Relaxed surfaces of YSiGaCu (Cmcm)

Miller indices refer to the conventional cell with roughly a = 4.0 Å, b = 17.2 Å, c = 4.1 Å. A slab's termination, or an adsorbate's site, needn't be the most stable one. Unless it was free, the lattice is the bulk crystal's, which may come from another functional.

A (150) slab (8 Cu, 8 Ga, 8 Si and 8 Y atoms), relaxed in r2SCAN:
32
Lattice="4.0698 0 0 0 13.1771 0 0 0 24.3727" pbc="T T F"
Ga 1.017 10.062 7.802
Cu 3.052 4.778 7.972
Si 3.052 2.427 8.059
Y 3.052 7.994 8.201
Si 1.017 5.799 8.412
Y 1.017 0.363 8.531
Ga 3.052 11.156 8.564
Cu 1.017 3.405 8.782
Cu 3.052 1.777 10.377
Ga 1.017 7.208 10.377
Si 3.052 12.592 10.553
Y 3.052 4.859 10.761
Y 1.017 10.391 10.985
Si 1.017 2.625 11.188
Ga 3.052 8.012 11.359
Cu 1.017 0.255 11.532
Cu 3.052 11.92 12.841
Ga 1.017 4.163 13.014
Si 3.052 9.55 13.184
Y 3.052 1.784 13.388
Y 1.017 7.316 13.611
Si 1.017 12.76 13.82
Ga 3.052 4.967 13.996
Cu 1.017 10.397 13.996
Cu 3.052 8.77 15.591
Ga 1.017 1.019 15.809
Y 3.052 11.811 15.841
Si 3.052 6.376 15.961
Y 1.017 4.181 16.172
Si 1.017 9.748 16.313
Cu 1.017 7.397 16.401
Ga 3.052 2.113 16.571

A (131) slab (10 Cu, 10 Ga, 10 Si and 10 Y atoms), relaxed in r2SCAN:
40
Lattice="5.7102 0 0 -1.4959 9.5762 0 0 0 26.9223" pbc="T T F"
Si 2.099 0.161 7.661
Ga 0.252 3.945 7.921
Y 4.946 1.116 8.144
Ga 2.043 2.383 8.515
Cu -0.701 8.013 8.521
Cu 1.902 8.016 8.541
Y 3.432 5.267 8.641
Si 0.593 6.092 8.977
Si 3.466 8.455 10.195
Ga 3.489 2.816 10.45
Y 0.608 9.572 10.774
Cu -0.756 6.728 10.922
Cu 2.009 6.684 10.895
Y 0.645 3.936 11.139
Ga 4.923 1.047 11.243
Si 3.501 4.931 11.604
Si 0.65 7.203 12.768
Ga 0.677 1.516 13.084
Y 3.493 8.199 13.256
Cu -0.784 5.416 13.453
Cu 2.098 5.437 13.469
Y 3.53 2.654 13.666
Ga 0.637 9.337 13.838
Si 0.663 3.65 14.154
Si 3.523 5.922 15.319
Ga 3.596 0.229 15.679
Y 0.668 6.917 15.784
Cu 2.07 4.124 16.001
Cu 5.014 4.169 16.027
Y 0.706 1.281 16.148
Ga 3.534 8.037 16.472
Si 3.558 2.398 16.727
Si 0.72 4.761 17.945
Y 3.591 5.586 18.282
Cu 2.014 2.84 18.401
Cu 5.122 2.837 18.381
Ga -0.729 8.47 18.407
Y 3.573 0.161 18.778
Ga 1.062 6.908 19.001
Si 0.711 1.116 19.261

A (170) slab (10 Cu, 10 Ga, 10 Si and 10 Y atoms), relaxed in r2SCAN with the first 12 atoms held:
40
Lattice="4.0698 0 0 0 16.4284 0 0 0 25.7964" pbc="T T F"
Si 3.052 6.692 11.827
Ga 3.052 2.032 11.881
Y 1.017 4.401 11.918
Cu 3.052 9.082 11.897
Cu 1.017 7.346 12.897
Y 3.052 12.027 12.876
Ga 1.017 14.396 12.912
Si 1.017 9.736 12.967
Si 3.052 3.274 13.915
Y 1.017 0.984 14.007
Cu 3.052 5.664 13.986
Ga 3.052 15.042 13.97
Si 3.052 13.511 7.764
Cu 3.052 15.852 8.016
Y 1.017 11.495 8.063
Si 1.017 0.363 8.597
Cu 1.017 14.388 8.596
Ga 1.017 4.634 8.706
Y 3.052 2.526 8.766
Si 3.052 10.005 9.62
Ga 3.052 5.524 9.668
Y 1.017 7.873 9.954
Cu 3.052 12.415 9.955
Ga 1.017 1.386 10.787
Si 1.017 13.188 10.836
Y 3.052 15.434 10.778
Cu 1.017 10.779 10.85
Y 3.052 8.511 14.718
Cu 1.017 3.986 14.89
Si 1.017 6.377 15.122
Ga 1.017 10.87 15.174
Y 1.017 13.903 16.013
Si 3.052 16.128 16.141
Cu 3.052 2.157 16.177
Ga 3.052 11.684 16.419
Cu 1.017 0.654 16.762
Y 3.052 5.141 16.927
Si 1.017 3.005 17.082
Ga 1.017 7.814 17.152
Ga 3.052 9.411 17.534

A (061) slab (10 Cu, 10 Ga, 10 Si and 10 Y atoms), relaxed in r2SCAN:
40
Lattice="4.0053 0 0 -2.0027 14.9144 0 0 0 25.861" pbc="T T F"
Ga 0 6.952 7.936
Cu 0 0.097 8.028
Si 0 2.461 8
Ga 0 9.438 7.965
Y 2.003 4.563 8.214
Y 2.003 11.78 8.49
Si 0 13.985 8.538
Cu 2.003 1.504 8.75
Si 0 5.77 10.132
Cu 0 3.416 10.209
Y 2.003 7.958 10.379
Ga 0 10.292 10.354
Ga 0 12.735 10.608
Y 0 0.264 10.839
Si 2.003 2.547 11.059
Cu 2.003 4.948 11.262
Cu 0 6.634 12.359
Si 0 9.025 12.417
Y 2.003 11.316 12.623
Ga 0 13.718 12.813
Ga 2.003 1.196 13.048
Y 0 3.599 13.238
Si 2.003 5.889 13.444
Cu 2.003 8.28 13.502
Cu 0 9.967 14.599
Si 0 12.367 14.802
Y 2.003 14.651 15.022
Ga 2.003 2.18 15.253
Ga 2.003 4.622 15.507
Y 0 6.956 15.482
Si 2.003 9.145 15.729
Cu 2.003 11.498 15.652
Cu 0 13.41 17.111
Si 2.003 0.93 17.323
Y 0 3.134 17.371
Y 0 10.352 17.647
Cu 2.003 14.817 17.833
Ga 2.003 5.476 17.896
Ga 2.003 7.962 17.925
Si 2.003 12.454 17.861

A (151) slab (10 Cu, 10 Ga, 10 Si and 10 Y atoms), relaxed in r2SCAN with the first 14 atoms held:
40
Lattice="5.7102 0 0 1.3135 11.1491 0 0 0 25.7586" pbc="T T F"
Cu 2.039 7.382 11.075
Cu 4.894 7.422 11.108
Si 3.489 5.505 11.369
Y 6.299 10.157 11.529
Ga 0.68 1.846 12.036
Ga 3.443 11.13 12.34
Y 3.535 2.82 12.847
Si 6.344 7.472 13.008
Cu 2.084 5.595 13.302
Cu 4.939 5.554 13.268
Si 0.68 3.677 13.562
Y 3.489 8.329 13.722
Ga 3.58 0.019 14.23
Ga 6.344 9.303 14.533
Ga 5.579 5.075 7.759
Ga 1.414 3.236 8.106
Si 6.326 11.08 8.533
Y 3.31 6.647 8.585
Cu 5.002 9.215 9.032
Si 6.214 7.207 9.072
Cu 1.873 9.205 9.062
Y 2.247 0.719 9.279
Ga 3.563 3.804 9.464
Ga 5.158 1.938 9.856
Y 0.66 4.729 10.798
Si 3.456 9.273 10.781
Y 0.703 0.963 14.96
Si 3.527 5.704 15.195
Cu 2.09 3.751 15.433
Cu 4.983 3.767 15.444
Si 3.54 1.89 15.77
Y 6.385 6.472 15.911
Ga 2.08 9.247 16.539
Ga 3.708 7.449 16.94
Y 4.864 10.374 17.205
Cu 5.123 1.948 17.468
Cu 1.974 1.958 17.502
Si 0.692 3.974 17.479
Si 0.695 0.035 17.917
Y 3.55 4.549 17.875
